Relaxed point defects in Ag2BeSnSe4 (I-42m)

Each is one defect in a periodic cell, named by the atoms that it adds and removes. Nearby atoms may have rearranged, and its site needn't be the most stable one. Unless it was free, the lattice is the bulk crystal's, which may come from another functional.

One Sn vacancy (Ag12Be6Se24Sn5, charge -1, atomic moments summing to 0.7 μB), relaxed in r2SCAN+rVV10:
47
Lattice="8.2801 2.76 6.3215 2.76 -8.2801 -6.3215 2.76 8.2801 -6.3215" pbc="T T T"
Be 5.526 0.013 -12.584
Ag 5.112 2.584 -9.385
Se 4.142 -3.959 -7.861
Se 6.957 3.985 -7.87
Se 9.497 1.385 -7.847
Se 4.143 1.38 -7.367
Se 6.859 -1.272 -7.271
Be 2.836 -2.709 -6.412
Be 8.237 2.693 -6.405
Sn 5.521 -5.517 -6.318
Sn 5.512 5.462 -6.322
Be 8.218 -2.66 -6.245
Be 2.818 2.686 -6.236
Se 4.127 -1.336 -5.327
Se 6.891 1.447 -5.251
Se 9.51 3.96 -4.99
Se 7.021 7.011 -4.913
Se 4.008 -7.006 -4.848
Se 6.916 -3.943 -4.808
Se 9.517 -1.424 -4.79
Se 12.567 1.499 -4.848
Se 4.064 4.002 -4.773
Ag 5.099 -2.527 -3.293
Ag 2.975 -0.407 -3.259
Ag 8.103 0.421 -3.283
Ag 8.228 -5.54 -3.195
Ag 5.82 2.55 -3.216
Ag 11.26 3.137 -3.077
Ag 8.296 5.453 -3.146
Ag 3.188 5.776 -2.989
Ag 5.306 7.877 -3.022
Se 6.749 -1.223 -1.52
Se 9.832 1.349 -1.544
Se 9.79 -4.289 -1.434
Se 1.249 -1.26 -1.394
Se 4.259 1.246 -1.443
Se 6.702 4.299 -1.341
Se 9.825 6.689 -1.334
Sn 8.246 -2.737 -0.061
Be 5.525 -0.002 -0.041
Sn 8.297 2.776 -0.018
Sn 8.293 8.27 0.017
Se 9.844 -1.239 1.31
Se 6.794 1.227 1.4
Se 9.846 4.138 1.533
Ag 8.307 -0.104 3.169
Ag 8.318 5.534 3.158

One Sn vacancy (Ag12Be6Se24Sn5, charge +2), loosely relaxed in r2SCAN+rVV10:
47
Lattice="8.2801 2.76 6.3215 2.76 -8.2801 -6.3215 2.76 8.2801 -6.3215" pbc="T T T"
Ag 7.996 -0.154 -9.451
Ag 5.475 2.651 -9.506
Se 3.943 -4.034 -7.804
Se 9.472 1.421 -7.82
Se 7.049 3.991 -7.81
Se 6.742 -1.547 -7.71
Se 4.121 1.398 -7.668
Be 8.676 3.086 -6.696
Be 8.167 -2.657 -6.28
Be 2.798 2.635 -6.253
Sn 5.601 5.551 -6.335
Se 5.427 -0.124 -6.215
Se 4.037 -7.01 -4.952
Se 4.018 -1.55 -4.963
Se 9.324 -1.206 -4.993
Se 4.275 3.797 -4.978
Se 7.048 -4.029 -4.926
Se 12.683 1.447 -4.914
Se 9.564 3.927 -4.917
Se 6.984 7.087 -4.838
Ag 10.718 -2.559 -3.287
Ag 2.847 5.179 -3.325
Ag 8.357 5.576 -3.255
Ag 5.59 -2.743 -3.195
Ag 2.745 -0.015 -3.238
Ag 11.233 2.786 -3.207
Ag 8.291 -5.511 -3.107
Ag 8.498 -0.223 -2.842
Ag 5.275 3.168 -2.757
Se 9.826 -4.253 -1.42
Se 1.305 -1.252 -1.43
Se 4.283 1.201 -1.43
Se 9.832 1.397 -1.369
Se 9.853 6.662 -1.383
Se 6.711 -1.269 -1.322
Se 6.845 4.535 -1.324
Be 10.996 -0.034 -0.064
Sn 2.757 2.775 -0.063
Sn 8.331 -2.76 0.024
Be 0.05 0.004 -0.014
Sn 8.367 8.323 -0.049
Be 5.518 0.052 0.075
Sn 8.224 2.811 0.066
Se 9.795 -1.226 1.456
Se 6.771 1.254 1.474
Se 9.711 4.339 1.51
Ag 8.265 -0.017 3.231

One Sn vacancy (Ag12Be6Se24Sn5, charge +1, atomic moments summing to 0.7 μB), relaxed in r2SCAN+rVV10:
47
Lattice="8.2801 2.76 6.3215 2.76 -8.2801 -6.3215 2.76 8.2801 -6.3215" pbc="T T T"
Be 5.541 0.006 -12.592
Ag 5.095 2.59 -9.373
Se 4.126 -3.948 -7.877
Se 9.489 1.381 -7.854
Se 6.922 3.96 -7.868
Se 6.868 -1.254 -7.305
Se 4.191 1.369 -7.332
Be 2.828 -2.674 -6.444
Be 8.259 2.712 -6.419
Sn 5.504 -5.527 -6.326
Be 8.198 -2.667 -6.252
Sn 5.515 5.481 -6.319
Be 2.824 2.679 -6.215
Se 4.17 -1.322 -5.342
Se 6.943 1.446 -5.226
Se 9.538 3.966 -4.991
Se 7.031 6.995 -4.895
Se 3.998 -7.006 -4.848
Se 6.884 -3.94 -4.809
Se 9.485 -1.394 -4.8
Se 12.58 1.507 -4.837
Se 4.091 3.986 -4.758
Ag 5.089 -2.546 -3.301
Ag 2.961 -0.433 -3.29
Ag 8.235 -5.522 -3.195
Ag 11.048 -2.734 -3.176
Ag 8.058 0.335 -3.237
Ag 5.821 2.537 -3.227
Ag 8.322 5.442 -3.14
Ag 11.258 3.185 -3.035
Ag 3.181 5.755 -2.97
Ag 5.315 7.895 -3.034
Se 9.827 1.39 -1.567
Se 6.719 -1.255 -1.51
Se 4.251 1.244 -1.454
Se 9.801 -4.302 -1.449
Se 1.255 -1.269 -1.417
Se 6.693 4.305 -1.356
Se 9.833 6.678 -1.327
Sn 8.276 -2.731 -0.065
Be 5.51 0 -0.032
Sn 8.281 2.779 -0.013
Sn 8.32 8.282 0.023
Se 9.854 -1.212 1.31
Se 6.787 1.232 1.408
Se 9.834 4.133 1.546
Ag 8.298 -0.117 3.17
